Relaxed structures: P2/c NiWO4(010) on R-3c Al2O3(01-12)

1 cell of NiWO4(010) on 2 of Al2O3(01-12), with [001] along [01-1-1]; the film is strained by +4.7% and +4.1% in the plane and −2.6% along its normal. The learned potential PET-MAD placed the film on the substrate, for up to three pairs of terminations. DFT then relaxed up to 6 Å on each side of the interface, with the rest of the substrate held and the rest of the film rigid, and the same atoms of each slab alone.

The interface (40 Al, 16 Ni, 124 O and 16 W atoms), relaxed in r2SCAN+rVV10:
196
Lattice="0 5.1145 0 -9.4981 0 0 0 0 51.84" pbc="T T F"
O -6.357 1.017 6.754
O -1.608 1.017 6.754
O -5.515 3.575 6.755
O -0.766 3.575 6.755
Al -4.884 0.123 7.162
Al -0.135 0.123 7.162
Al -6.988 2.68 7.163
Al -2.239 2.68 7.163
O -8.568 1.597 7.668
O -3.819 1.597 7.668
O -8.053 4.154 7.669
O -3.304 4.154 7.669
Al -7.141 0.474 8.444
Al -2.392 0.474 8.444
Al -9.48 3.032 8.444
Al -4.731 3.032 8.444
O -6.388 2.291 8.893
O -1.639 2.291 8.893
O -5.484 4.849 8.894
O -0.735 4.849 8.894
O -7.86 0.562 10.169
O -3.111 0.562 10.169
O -8.762 3.118 10.17
O -4.013 3.118 10.17
Al -7.122 2.348 10.556
Al -2.373 2.348 10.556
Al -4.75 4.905 10.557
Al -0.001 4.905 10.557
O -5.669 1.233 11.263
O -0.92 1.233 11.263
O -6.203 3.791 11.263
O -1.454 3.791 11.263
Al -7.124 0.119 11.971
Al -2.375 0.119 11.971
Al -4.749 2.676 11.971
Al 0 2.676 11.971
O -7.851 1.909 12.327
O -3.102 1.909 12.327
O -8.771 4.466 12.327
O -4.022 4.466 12.327
O -6.396 0.206 13.672
O -1.647 0.206 13.672
O -5.476 2.763 13.672
O -0.727 2.763 13.672
Al -7.124 1.996 14.027
Al -2.375 1.996 14.027
Al -4.749 4.553 14.027
Al 0 4.553 14.027
O -8.578 0.881 14.735
O -3.829 0.881 14.735
O -8.044 3.438 14.735
O -3.295 3.438 14.735
Al -4.749 2.323 15.443
Al 0 2.323 15.443
Al -7.124 4.881 15.443
Al -2.375 4.881 15.443
O -6.396 1.556 15.799
O -1.647 1.556 15.799
O -5.476 4.114 15.799
O -0.727 4.114 15.799
O -8.771 2.411 17.144
O -4.022 2.411 17.144
O -7.851 4.968 17.144
O -3.102 4.968 17.144
Al -7.124 1.643 17.499
Al -2.375 1.643 17.499
Al -4.749 4.201 17.499
Al 0 4.201 17.499
O -5.668 0.529 18.207
O -0.919 0.529 18.207
O -6.202 3.088 18.201
O -1.453 3.088 18.201
Al -9.496 1.975 18.907
Al -4.747 1.975 18.907
Al -7.118 4.53 18.925
Al -2.369 4.53 18.924
O -7.851 1.21 19.292
O -3.102 1.21 19.292
O -8.761 3.762 19.285
O -4.012 3.763 19.285
O -5.469 2.067 20.589
O -0.72 2.067 20.589
O -6.393 4.591 20.613
O -1.644 4.59 20.613
Al -7.13 1.331 20.997
Al -2.381 1.331 20.997
Al -9.492 3.834 20.994
Al -4.743 3.834 20.994
O -8.597 0.159 21.731
O -3.848 0.159 21.731
O -8.074 2.746 21.781
O -3.325 2.746 21.781
Al -4.812 1.603 22.348
Al -0.063 1.603 22.348
Al -7.072 4.273 22.393
Al -2.323 4.273 22.393
O -6.425 0.879 22.658
O -1.677 0.879 22.658
O -5.526 3.332 22.785
O -0.777 3.332 22.785
O -9.309 1.144 24.25
O -4.56 1.144 24.25
O -7.412 4.229 24.288
O -2.664 4.229 24.288
Ni -6.052 2.649 24.552
Ni -1.303 2.648 24.552
W -8.426 0.107 25.413
W -3.677 0.107 25.413
O -7.298 1.685 25.835
O -2.549 1.685 25.835
O -4.75 3.713 25.805
O -0.001 3.713 25.805
O -9.376 1.065 26.991
O -4.627 1.065 26.992
O -7.352 4.272 26.984
O -2.602 4.272 26.984
W -8.31 2.663 27.361
W -3.561 2.663 27.362
Ni -5.952 0.102 28.229
Ni -1.203 0.102 28.229
O -7.112 1.941 28.489
O -2.363 1.941 28.489
O -4.816 3.385 28.461
O -0.067 3.385 28.461
O -4.759 0.761 29.719
O -0.01 0.761 29.719
O -7.134 4.556 29.722
O -2.385 4.556 29.722
Ni -5.951 2.67 29.988
Ni -1.202 2.67 29.988
W -8.321 0.105 30.884
W -3.572 0.105 30.884
O -7.294 1.722 31.231
O -2.545 1.722 31.231
O -9.351 3.605 31.236
O -4.602 3.605 31.236
O -9.351 1.048 32.446
O -4.602 1.048 32.446
O -7.295 4.28 32.449
O -2.546 4.281 32.449
W -8.322 2.662 32.796
W -3.572 2.662 32.796
Ni -5.951 0.11 33.693
Ni -1.202 0.11 33.693
O -7.136 2 33.961
O -2.387 2 33.961
O -4.758 3.318 33.962
O -0.009 3.318 33.962
O -4.759 0.761 35.206
O -0.01 0.761 35.206
O -7.134 4.556 35.208
O -2.385 4.556 35.208
Ni -5.951 2.67 35.474
Ni -1.202 2.67 35.474
W -8.321 0.105 36.37
W -3.572 0.105 36.37
O -7.294 1.722 36.717
O -2.545 1.722 36.717
O -9.351 3.605 36.722
O -4.602 3.605 36.722
O -9.351 1.048 37.932
O -4.602 1.048 37.932
O -7.295 4.28 37.935
O -2.546 4.281 37.935
W -8.322 2.662 38.283
W -3.572 2.662 38.283
Ni -5.951 0.11 39.18
Ni -1.202 0.11 39.18
O -7.136 2 39.447
O -2.387 2 39.447
O -4.758 3.318 39.448
O -0.009 3.318 39.448
O -4.798 0.839 40.766
O -0.048 0.837 40.767
O -7.1 4.484 40.767
O -2.351 4.485 40.768
Ni -5.949 2.664 41.072
Ni -1.2 2.664 41.073
W -8.322 0.106 41.849
W -3.575 0.106 41.849
O -7.304 1.661 42.276
O -2.556 1.664 42.277
O -9.341 3.666 42.279
O -4.592 3.667 42.277
O -9.352 1.119 43.477
O -4.601 1.117 43.476
O -7.291 4.211 43.478
O -2.54 4.209 43.478
W -8.32 2.663 43.956
W -3.567 2.661 43.956
Ni -5.944 0.104 44.426
Ni -1.195 0.105 44.428
O -7.179 1.764 44.981
O -2.429 1.763 44.985
O -9.461 3.561 44.984
O -4.711 3.558 44.982

The strained slab of P2/c NiWO4(010) alone (16 Ni, 64 O and 16 W atoms), relaxed in r2SCAN+rVV10:
96
Lattice="0 5.1145 0 -9.4981 0 0 0 0 34.56" pbc="T T F"
O -9.465 1.012 6.998
O -4.716 1.012 6.999
O -7.142 4.341 6.998
O -2.393 4.34 6.999
Ni -5.929 2.677 7.43
Ni -1.18 2.677 7.43
W -8.303 0.119 8.014
W -3.554 0.119 8.014
O -7.264 1.714 8.434
O -2.516 1.715 8.434
O -9.342 3.639 8.434
O -4.593 3.639 8.434
O -9.294 1.077 9.675
O -4.545 1.077 9.675
O -7.314 4.277 9.676
O -2.564 4.276 9.676
W -8.303 2.676 10.053
W -3.554 2.676 10.053
Ni -5.93 0.119 10.909
Ni -1.181 0.119 10.909
O -7.063 1.941 11.142
O -2.315 1.941 11.142
O -4.794 3.409 11.143
O -0.045 3.41 11.143
O -9.489 0.773 12.415
O -4.74 0.773 12.415
O -7.115 4.568 12.417
O -2.366 4.568 12.417
Ni -5.932 2.682 12.683
Ni -1.183 2.682 12.683
W -8.303 0.117 13.579
W -3.554 0.117 13.579
O -7.276 1.735 13.926
O -2.526 1.735 13.926
O -9.332 3.617 13.931
O -4.583 3.617 13.931
O -9.332 1.06 15.141
O -4.583 1.06 15.141
O -7.276 4.293 15.144
O -2.527 4.293 15.144
W -8.303 2.674 15.492
W -3.554 2.674 15.492
Ni -5.932 0.123 16.389
Ni -1.183 0.123 16.389
O -7.117 2.012 16.656
O -2.368 2.012 16.656
O -9.488 3.33 16.657
O -4.739 3.33 16.657
O -9.489 0.773 17.901
O -4.74 0.773 17.901
O -7.115 4.568 17.903
O -2.366 4.568 17.903
Ni -5.932 2.682 18.169
Ni -1.183 2.682 18.169
W -8.303 0.117 19.065
W -3.554 0.117 19.065
O -7.276 1.735 19.412
O -2.526 1.735 19.412
O -9.332 3.617 19.417
O -4.583 3.617 19.417
O -9.332 1.06 20.627
O -4.583 1.06 20.627
O -7.276 4.293 20.631
O -2.527 4.293 20.631
W -8.303 2.674 20.978
W -3.554 2.674 20.978
Ni -5.932 0.123 21.875
Ni -1.183 0.123 21.875
O -7.117 2.012 22.142
O -2.368 2.012 22.142
O -9.488 3.33 22.144
O -4.739 3.33 22.144
O -0.029 0.849 23.463
O -4.779 0.851 23.461
O -7.081 4.496 23.462
O -2.332 4.497 23.464
Ni -5.93 2.677 23.767
Ni -1.181 2.677 23.768
W -8.303 0.118 24.544
W -3.556 0.118 24.544
O -7.285 1.674 24.971
O -2.537 1.676 24.972
O -9.322 3.679 24.975
O -4.574 3.68 24.973
O -9.333 1.131 26.172
O -4.582 1.129 26.171
O -7.272 4.224 26.173
O -2.521 4.221 26.173
W -8.301 2.675 26.651
W -3.548 2.674 26.651
Ni -5.925 0.117 27.122
Ni -1.177 0.117 27.123
O -7.16 1.776 27.677
O -2.41 1.775 27.68
O -9.442 3.573 27.68
O -4.692 3.57 27.677
